Relaxed structures: Fm-3m Au(100) on P21/c Pb2O3(10-1)

6 cells of Au(100) on 1 of Pb2O3(10-1), with [011] along [010]; the film is strained by −2.7% and −2.7% in the plane and +4.1% along its normal. The learned potential PET-MAD placed the film on the substrate, for up to three pairs of terminations. DFT then relaxed up to 6 Å on each side of the interface, with the rest of the substrate held and the rest of the film rigid, and the same atoms of each slab alone.

The interface (Au36O42Pb28), relaxed in r2SCAN+rVV10:
106
Lattice="5.6587 0 0 0 8.4903 0 0 0 48" pbc="T T F"
O 2.231 5.737 7.071
O 4.984 4.028 7.296
O 2.038 2.291 7.62
Pb 4.127 1.865 8.016
Pb 4.07 5.79 8.088
Pb 1.277 4.136 8.191
Pb 1.31 7.993 8.168
O 3.527 7.78 8.692
O 0.301 6.036 9.085
O 3.042 4.652 9.587
O 0.344 3.166 9.98
O 3.415 1.761 10.337
O 0.763 0.101 10.458
Pb 4.247 8.078 11.042
Pb 4.229 3.64 11.147
Pb 1.449 1.859 11.408
Pb 1.471 5.864 11.493
O 4.933 5.425 11.998
O 2.313 3.706 12.185
O 5.278 2.354 12.603
O 2.448 0.835 13.153
O 5.142 7.973 13.572
O 2.111 6.283 13.819
Pb 4.269 1.357 14.302
Pb 4.3 5.807 14.275
Pb 1.359 3.631 14.688
Pb 1.39 8.081 14.661
O 3.547 3.155 15.144
O 0.516 1.465 15.391
O 3.211 0.113 15.81
O 0.381 7.084 16.359
O 3.346 5.732 16.778
O 0.718 4.042 17.025
Pb 4.188 3.566 17.481
Pb 4.219 7.606 17.508
Pb 1.47 1.39 17.894
Pb 1.439 5.84 17.867
O 4.94 0.914 18.35
O 2.313 7.714 18.597
O 5.278 6.362 19.016
O 2.448 4.843 19.566
O 5.142 3.491 19.984
O 2.111 1.801 20.231
Pb 4.3 1.325 20.687
Pb 4.269 5.365 20.714
Pb 1.39 3.599 21.073
Pb 1.359 7.639 21.101
O 3.547 7.163 21.556
O 0.516 5.473 21.804
O 3.211 4.121 22.222
O 0.381 2.602 22.772
O 3.346 1.25 23.19
O 0.704 8.04 23.42
Pb 4.224 3.132 23.902
Pb 4.188 7.577 23.913
Pb 1.444 1.318 24.287
Pb 1.496 5.431 24.268
O 4.952 4.927 24.793
O 2.295 3.204 25.029
O 5.307 1.962 25.402
O 2.436 0.343 25.99
O 5.172 7.578 26.27
O 2.244 5.756 26.489
Pb 4.37 5.464 26.996
Pb 4.294 0.955 27.054
Pb 1.446 3.296 27.314
Pb 1.417 7.556 27.585
O 3.548 2.823 27.846
O 0.556 1.199 28.071
O 3.438 8.181 28.604
Au 3.67 3.784 30.034
Au 0.765 6.605 30.115
Au 0.83 3.825 30.202
Au 3.623 6.532 30.162
Au 0.507 1.036 30.262
Au 3.331 1.051 30.338
Au 4.982 5.202 32.24
Au 2.184 5.2 32.267
Au 2.045 8.012 32.323
Au 4.901 8.03 32.317
Au 2.056 2.379 32.368
Au 4.877 2.392 32.35
Au 0.671 3.797 34.417
Au 0.674 6.594 34.422
Au 3.508 6.609 34.423
Au 0.646 0.943 34.467
Au 3.478 0.944 34.46
Au 3.505 3.794 34.457
Au 2.078 2.363 36.553
Au 4.907 2.363 36.553
Au 2.078 5.193 36.553
Au 4.907 5.193 36.553
Au 2.078 8.023 36.553
Au 4.907 8.023 36.553
Au 0.66 0.942 38.708
Au 3.49 0.942 38.708
Au 0.66 3.772 38.708
Au 3.49 3.772 38.708
Au 0.66 6.602 38.708
Au 3.49 6.602 38.708
Au 2.077 2.358 40.856
Au 4.907 2.358 40.856
Au 2.077 5.189 40.856
Au 4.907 5.189 40.856
Au 2.077 8.019 40.856
Au 4.907 8.019 40.856

The strained slab of Fm-3m Au(100) alone (Au36), relaxed in r2SCAN+rVV10:
36
Lattice="5.6587 0 0 0 8.4903 0 0 0 24" pbc="T T F"
Au 0.657 0.953 6.748
Au 3.486 0.953 6.748
Au 0.668 3.783 6.748
Au 3.497 3.783 6.748
Au 0.666 6.613 6.748
Au 3.495 6.613 6.748
Au 2.075 2.368 8.844
Au 4.904 2.368 8.844
Au 2.079 5.198 8.844
Au 4.908 5.198 8.844
Au 2.075 8.028 8.844
Au 4.904 8.028 8.844
Au 0.657 0.953 10.963
Au 3.486 0.953 10.963
Au 0.659 3.783 10.963
Au 3.488 3.783 10.963
Au 0.658 6.613 10.963
Au 3.488 6.613 10.963
Au 2.07 2.368 13.067
Au 4.899 2.368 13.067
Au 2.07 5.198 13.067
Au 4.899 5.198 13.067
Au 2.07 8.028 13.067
Au 4.899 8.028 13.067
Au 0.653 0.947 15.222
Au 3.482 0.947 15.222
Au 0.653 3.777 15.222
Au 3.482 3.777 15.222
Au 0.653 6.607 15.222
Au 3.482 6.607 15.222
Au 2.07 2.363 17.37
Au 4.899 2.363 17.37
Au 2.07 5.193 17.37
Au 4.899 5.193 17.37
Au 2.07 8.023 17.37
Au 4.899 8.023 17.37
